Relaxed structures from a DFT study of GaMe3 adsorbed on Si(100)-(2×1), with one H on each dimer atom

They can include metastable forms and reference structures, such as a clean host or a free molecule. Learned potentials proposed many of the starting structures, and made any amorphous part.

A slab (C3GaH33Si56), relaxed in r2SCAN+rVV10 with the first 32 atoms held:
93
Lattice="10.8715 0 0 0 10.8715 0 0 0 31" pbc="T T F"
H 0.806 0.806 5.006
H 6.239 0.804 5
H 1.912 1.912 5.006
H 7.35 1.914 5
H 3.524 3.524 5.006
H 8.957 3.522 5
H 4.63 4.63 5.006
H 10.068 4.632 5
H 0.804 6.239 5
H 6.242 6.242 5.006
H 7.348 7.348 5.006
H 1.914 7.35 5
H 3.522 8.957 5
H 8.959 8.959 5.006
H 4.632 10.068 5
H 10.066 10.066 5.006
Si 0 0 5.928
Si 5.436 0 5.928
Si 2.718 2.718 5.928
Si 8.154 2.718 5.928
Si 0 5.436 5.928
Si 5.436 5.436 5.928
Si 2.718 8.154 5.928
Si 8.154 8.154 5.928
Si 4.077 1.359 7.287
Si 9.513 1.359 7.287
Si 1.359 4.077 7.287
Si 6.795 4.077 7.287
Si 4.077 6.795 7.287
Si 9.513 6.795 7.287
Si 1.359 9.513 7.287
Si 6.795 9.513 7.287
Si 8.131 0.024 8.643
Si 5.46 2.696 8.643
Si 10.848 2.742 8.645
Si 8.178 5.412 8.644
Si 2.695 5.459 8.643
Si 0.023 8.13 8.643
Si 5.413 8.177 8.644
Si 2.74 10.85 8.644
Si 1.357 1.36 9.919
Si 4.076 4.076 9.916
Si 6.796 6.794 9.918
Si 9.513 9.513 9.917
Si 6.798 1.362 10.083
Si 9.512 4.077 10.087
Si 1.356 6.792 10.083
Si 4.076 9.514 10.083
Si 10.869 0.002 11.234
Si 2.716 2.721 11.233
Si 5.435 5.435 11.233
Si 8.155 8.154 11.233
Si 5.437 0.005 11.478
Si 8.158 2.716 11.491
Si 0.001 5.431 11.491
Si 2.713 8.153 11.478
Si 9.592 1.281 12.735
Si 4.003 1.437 12.719
Si 1.437 3.997 12.735
Si 6.711 4.144 12.73
Si 4.143 6.717 12.717
Si 9.445 6.878 12.73
Si 6.872 9.446 12.717
Si 1.281 9.586 12.72
Si 2.221 0.497 13.935
Si 0.521 2.196 13.947
Si 4.918 3.226 13.95
Si 3.223 4.933 13.95
Si 7.618 5.971 13.9
Si 5.921 7.668 13.929
Si 10.364 8.67 13.95
Si 8.656 10.365 13.95
H 2.6 0.118 15.328
H 0.168 2.55 15.348
H 8.304 2.731 15.318
H 5.284 2.845 15.344
H 2.858 5.318 15.343
H 10.846 5.266 15.336
H 7.942 5.647 15.333
H 5.564 8.025 15.334
H 10.744 8.303 15.344
H 8.27 10.728 15.343
C 8.301 2.859 16.405
C 10.706 5.271 16.422
H 8.985 2.109 16.81
H 7.297 2.638 16.77
H 0.584 4.592 16.837
H 0.046 6.277 16.786
Ga 8.895 4.669 16.913
H 6.758 5.53 18.075
H 8.003 6.794 18.073
C 7.826 5.723 18.183
H 8.106 5.448 19.205

A slab (C3GaH33Si56), relaxed in r2SCAN+rVV10 with the first 32 atoms held:
93
Lattice="10.8715 0 0 0 10.8715 0 0 0 31" pbc="T T F"
H 0.806 0.806 5.006
H 6.239 0.804 5
H 1.912 1.912 5.006
H 7.35 1.914 5
H 3.524 3.524 5.006
H 8.957 3.522 5
H 4.63 4.63 5.006
H 10.068 4.632 5
H 0.804 6.239 5
H 6.242 6.242 5.006
H 7.348 7.348 5.006
H 1.914 7.35 5
H 3.522 8.957 5
H 8.959 8.959 5.006
H 4.632 10.068 5
H 10.066 10.066 5.006
Si 0 0 5.928
Si 5.436 0 5.928
Si 2.718 2.718 5.928
Si 8.154 2.718 5.928
Si 0 5.436 5.928
Si 5.436 5.436 5.928
Si 2.718 8.154 5.928
Si 8.154 8.154 5.928
Si 4.077 1.359 7.287
Si 9.513 1.359 7.287
Si 1.359 4.077 7.287
Si 6.795 4.077 7.287
Si 4.077 6.795 7.287
Si 9.513 6.795 7.287
Si 1.359 9.513 7.287
Si 6.795 9.513 7.287
Si 8.132 0.024 8.644
Si 5.459 2.697 8.643
Si 10.848 2.74 8.644
Si 8.176 5.412 8.644
Si 2.695 5.46 8.644
Si 0.026 8.13 8.642
Si 5.412 8.176 8.644
Si 2.74 10.847 8.643
Si 1.358 1.356 9.918
Si 4.078 4.079 9.918
Si 6.793 6.793 9.918
Si 9.519 9.515 9.915
Si 6.795 1.362 10.082
Si 9.513 4.077 10.085
Si 1.36 6.796 10.086
Si 4.073 9.509 10.085
Si 2.718 2.716 11.228
Si 5.435 5.436 11.241
Si 8.161 8.152 11.223
Si 0.003 10.869 11.239
Si 5.432 0.004 11.476
Si 8.155 2.718 11.487
Si 0.002 5.437 11.485
Si 2.713 8.156 11.495
Si 9.589 1.282 12.727
Si 3.999 1.435 12.72
Si 1.437 3.997 12.719
Si 6.718 4.151 12.731
Si 4.14 6.711 12.737
Si 9.439 6.875 12.723
Si 6.88 9.447 12.701
Si 1.28 9.59 12.743
Si 2.213 0.514 13.95
Si 0.507 2.213 13.944
Si 4.931 3.215 13.947
Si 7.657 5.939 13.946
Si 5.962 7.644 13.895
Si 8.655 10.366 13.945
Si 3.222 4.91 13.953
Si 10.355 8.662 13.955
H 2.604 0.158 15.344
H 0.131 2.597 15.336
H 5.307 2.829 15.339
H 2.831 5.262 15.345
H 8.025 5.583 15.347
H 2.726 8.089 15.325
H 5.629 8.101 15.289
H 8.258 10.741 15.334
H 10.712 8.28 15.351
C 2.736 8.04 16.419
H 5.194 5.385 16.511
H 2.099 7.202 16.707
H 2.286 8.964 16.788
Ga 4.58 7.824 17.089
H 5.305 10.297 17.142
C 5.306 6.02 17.393
H 6.361 6.04 17.67
C 5.535 9.415 17.744
H 6.616 9.271 17.756
H 4.753 5.532 18.202
H 5.217 9.631 18.768

A slab (C3GaH33Si56), relaxed in r2SCAN+rVV10 with the first 32 atoms held:
93
Lattice="10.8715 0 0 0 10.8715 0 0 0 31" pbc="T T F"
H 0.806 0.806 5.006
H 6.239 0.804 5
H 1.912 1.912 5.006
H 7.35 1.914 5
H 3.524 3.524 5.006
H 8.957 3.522 5
H 4.63 4.63 5.006
H 10.068 4.632 5
H 0.804 6.239 5
H 6.242 6.242 5.006
H 7.348 7.348 5.006
H 1.914 7.35 5
H 3.522 8.957 5
H 8.959 8.959 5.006
H 4.632 10.068 5
H 10.066 10.066 5.006
Si 0 0 5.928
Si 5.436 0 5.928
Si 2.718 2.718 5.928
Si 8.154 2.718 5.928
Si 0 5.436 5.928
Si 5.436 5.436 5.928
Si 2.718 8.154 5.928
Si 8.154 8.154 5.928
Si 4.077 1.359 7.287
Si 9.513 1.359 7.287
Si 1.359 4.077 7.287
Si 6.795 4.077 7.287
Si 4.077 6.795 7.287
Si 9.513 6.795 7.287
Si 1.359 9.513 7.287
Si 6.795 9.513 7.287
Si 8.129 0.023 8.642
Si 5.46 2.693 8.644
Si 10.85 2.742 8.644
Si 8.178 5.413 8.644
Si 2.696 5.456 8.642
Si 0.023 8.13 8.644
Si 5.414 8.178 8.643
Si 2.743 10.849 8.644
Si 1.363 1.361 9.917
Si 4.077 4.075 9.918
Si 6.797 6.798 9.917
Si 9.508 9.511 9.915
Si 6.796 1.357 10.086
Si 9.514 4.076 10.085
Si 1.36 6.791 10.081
Si 4.083 9.516 10.085
Si 10.867 0.001 11.221
Si 2.721 2.717 11.239
Si 5.438 5.437 11.227
Si 8.152 8.156 11.24
Si 8.155 2.716 11.485
Si 0.001 5.434 11.486
Si 2.725 8.149 11.474
Si 5.444 10.869 11.496
Si 9.591 1.278 12.723
Si 4.016 1.444 12.736
Si 1.438 4.002 12.73
Si 6.719 4.156 12.718
Si 4.158 6.719 12.719
Si 9.44 6.871 12.726
Si 6.878 9.436 12.746
Si 1.278 9.578 12.698
Si 2.196 0.508 13.893
Si 0.501 2.214 13.946
Si 3.223 4.94 13.946
Si 7.65 5.939 13.943
Si 5.944 7.638 13.949
Si 10.376 8.658 13.942
Si 4.932 3.246 13.952
Si 8.677 10.362 13.955
H 5.487 0.111 15.235
H 2.53 0.047 15.286
H 0.135 2.569 15.348
H 5.322 2.9 15.346
H 2.847 5.326 15.338
H 8.027 5.554 15.335
H 5.553 7.987 15.344
H 10.774 8.283 15.332
H 8.332 10.745 15.352
C 5.489 0.111 16.33
H 3.002 2.716 16.55
H 6.116 0.947 16.647
H 5.962 10.052 16.65
Ga 3.655 0.268 17.04
H 2.971 8.655 17.032
C 2.9 2.047 17.409
H 1.845 2 17.685
C 2.76 9.508 17.68
H 1.679 9.632 17.755
H 3.445 2.515 18.235
H 3.136 9.258 18.677

A slab (C3GaH33Si56), relaxed in r2SCAN+rVV10 with the first 32 atoms held:
93
Lattice="10.8715 0 0 0 10.8715 0 0 0 31" pbc="T T F"
H 0.806 0.806 5.006
H 6.239 0.804 5
H 1.912 1.912 5.006
H 7.35 1.914 5
H 3.524 3.524 5.006
H 8.957 3.522 5
H 4.63 4.63 5.006
H 10.068 4.632 5
H 0.804 6.239 5
H 6.242 6.242 5.006
H 7.348 7.348 5.006
H 1.914 7.35 5
H 3.522 8.957 5
H 8.959 8.959 5.006
H 4.632 10.068 5
H 10.066 10.066 5.006
Si 0 0 5.928
Si 5.436 0 5.928
Si 2.718 2.718 5.928
Si 8.154 2.718 5.928
Si 0 5.436 5.928
Si 5.436 5.436 5.928
Si 2.718 8.154 5.928
Si 8.154 8.154 5.928
Si 4.077 1.359 7.287
Si 9.513 1.359 7.287
Si 1.359 4.077 7.287
Si 6.795 4.077 7.287
Si 4.077 6.795 7.287
Si 9.513 6.795 7.287
Si 1.359 9.513 7.287
Si 6.795 9.513 7.287
Si 8.13 0.026 8.643
Si 5.46 2.695 8.644
Si 10.847 2.74 8.643
Si 8.176 5.412 8.644
Si 2.697 5.459 8.643
Si 0.024 8.132 8.644
Si 5.412 8.176 8.644
Si 2.74 10.848 8.644
Si 1.356 1.358 9.917
Si 4.08 4.078 9.919
Si 6.793 6.793 9.919
Si 9.515 9.518 9.915
Si 6.796 1.36 10.086
Si 9.509 4.074 10.085
Si 1.362 6.795 10.082
Si 4.077 9.512 10.085
Si 10.869 0.003 11.239
Si 2.716 2.718 11.226
Si 5.436 5.435 11.242
Si 8.152 8.161 11.223
Si 5.436 0.001 11.484
Si 8.155 2.714 11.495
Si 0.003 5.432 11.475
Si 2.719 8.154 11.487
Si 9.589 1.28 12.742
Si 3.996 1.436 12.717
Si 1.434 3.998 12.718
Si 6.71 4.14 12.74
Si 4.15 6.718 12.733
Si 9.447 6.88 12.701
Si 6.875 9.44 12.723
Si 1.282 9.589 12.727
Si 2.213 0.507 13.943
Si 0.514 2.213 13.948
Si 3.213 4.929 13.947
Si 7.645 5.963 13.897
Si 5.939 7.658 13.946
Si 10.365 8.655 13.945
Si 4.909 3.221 13.953
Si 8.662 10.356 13.955
H 2.598 0.132 15.335
H 0.159 2.604 15.343
H 8.079 2.747 15.332
H 5.26 2.825 15.345
H 2.822 5.304 15.337
H 8.104 5.631 15.292
H 5.585 8.028 15.347
H 10.74 8.259 15.334
H 8.28 10.714 15.351
H 5.355 5.287 16.345
C 8.029 2.76 16.426
H 7.218 2.089 16.717
H 8.971 2.353 16.799
Ga 7.726 4.594 17.089
C 5.887 5.268 17.3
H 10.173 5.382 17.314
H 5.862 6.274 17.72
C 9.242 5.597 17.842
H 9.07 6.674 17.825
H 5.319 4.605 17.959
H 9.384 5.302 18.886

A slab (C3GaH33Si56), relaxed in r2SCAN+rVV10 with the first 32 atoms held:
93
Lattice="10.8715 0 0 0 10.8715 0 0 0 31" pbc="T T F"
H 0.806 0.806 5.006
H 6.239 0.804 5
H 1.912 1.912 5.006
H 7.35 1.914 5
H 3.524 3.524 5.006
H 8.957 3.522 5
H 4.63 4.63 5.006
H 10.068 4.632 5
H 0.804 6.239 5
H 6.242 6.242 5.006
H 7.348 7.348 5.006
H 1.914 7.35 5
H 3.522 8.957 5
H 8.959 8.959 5.006
H 4.632 10.068 5
H 10.066 10.066 5.006
Si 0 0 5.928
Si 5.436 0 5.928
Si 2.718 2.718 5.928
Si 8.154 2.718 5.928
Si 0 5.436 5.928
Si 5.436 5.436 5.928
Si 2.718 8.154 5.928
Si 8.154 8.154 5.928
Si 4.077 1.359 7.287
Si 9.513 1.359 7.287
Si 1.359 4.077 7.287
Si 6.795 4.077 7.287
Si 4.077 6.795 7.287
Si 9.513 6.795 7.287
Si 1.359 9.513 7.287
Si 6.795 9.513 7.287
Si 2.732 0 8.643
Si 8.132 0.024 8.642
Si 5.459 2.695 8.645
Si 10.866 2.735 8.646
Si 8.157 5.42 8.645
Si 2.692 5.462 8.647
Si 0.027 8.127 8.641
Si 5.421 8.155 8.641
Si 4.076 4.079 9.921
Si 9.517 9.51 9.91
Si 1.388 1.393 9.968
Si 9.511 4.079 10.042
Si 6.766 6.765 9.965
Si 4.074 9.509 10.028
Si 6.797 1.36 10.082
Si 1.356 6.795 10.091
Si 0.005 0.004 11.226
Si 8.157 8.145 11.225
Si 2.761 2.768 11.313
Si 5.386 5.399 11.31
Si 2.733 8.184 11.448
Si 5.426 10.835 11.432
Si 8.176 2.734 11.455
Si 10.846 5.417 11.46
Si 9.591 1.286 12.707
Si 4.038 1.38 12.719
Si 6.743 4.125 12.747
Si 4.112 6.762 12.743
Si 9.434 6.863 12.719
Si 6.876 9.439 12.697
Si 1.286 9.588 12.712
Si 1.409 4.046 12.759
Si 2.212 0.503 13.94
Si 0.502 2.21 13.938
Si 5.939 7.671 13.929
Si 10.362 8.662 13.925
Si 8.665 10.364 13.92
Si 5.598 2.53 14.047
Si 7.639 5.954 13.951
Si 2.565 5.613 14.097
H 1.499 6.67 14.238
H 6.662 1.526 14.354
H 2.575 0.125 15.341
H 0.095 2.546 15.335
H 5.589 8.094 15.317
H 10.722 8.307 15.331
H 8.297 10.722 15.322
H 8.016 5.598 15.355
H 3.805 3.201 15.604
C 4.885 3.059 15.718
H 5.36 3.966 16.095
Ga 3.002 5.206 16.433
H 5.027 2.265 16.453
H 5.314 6.292 16.87
H 1.759 3.059 17.116
H 0.704 4.454 17.262
C 1.723 4.102 17.437
C 4.367 6.229 17.405
H 4.008 7.252 17.545
H 4.537 5.79 18.39
H 1.932 4.147 18.506

The free adsorbate (C3GaH9), relaxed in r2SCAN+rVV10:
13
C3GaH9
Ga 0.002 0.001 0.002
C -1.187 1.157 1.048
H -0.83 1.203 2.081
H -2.218 0.805 1.064
H -1.17 2.18 0.667
C 1.823 0.589 -0.423
H 1.938 0.68 -1.506
H 2.551 -0.157 -0.095
H 2.079 1.547 0.029
C -0.634 -1.745 -0.623
H 0.152 -2.351 -1.072
H -1.085 -2.308 0.198
H -1.421 -1.602 -1.369
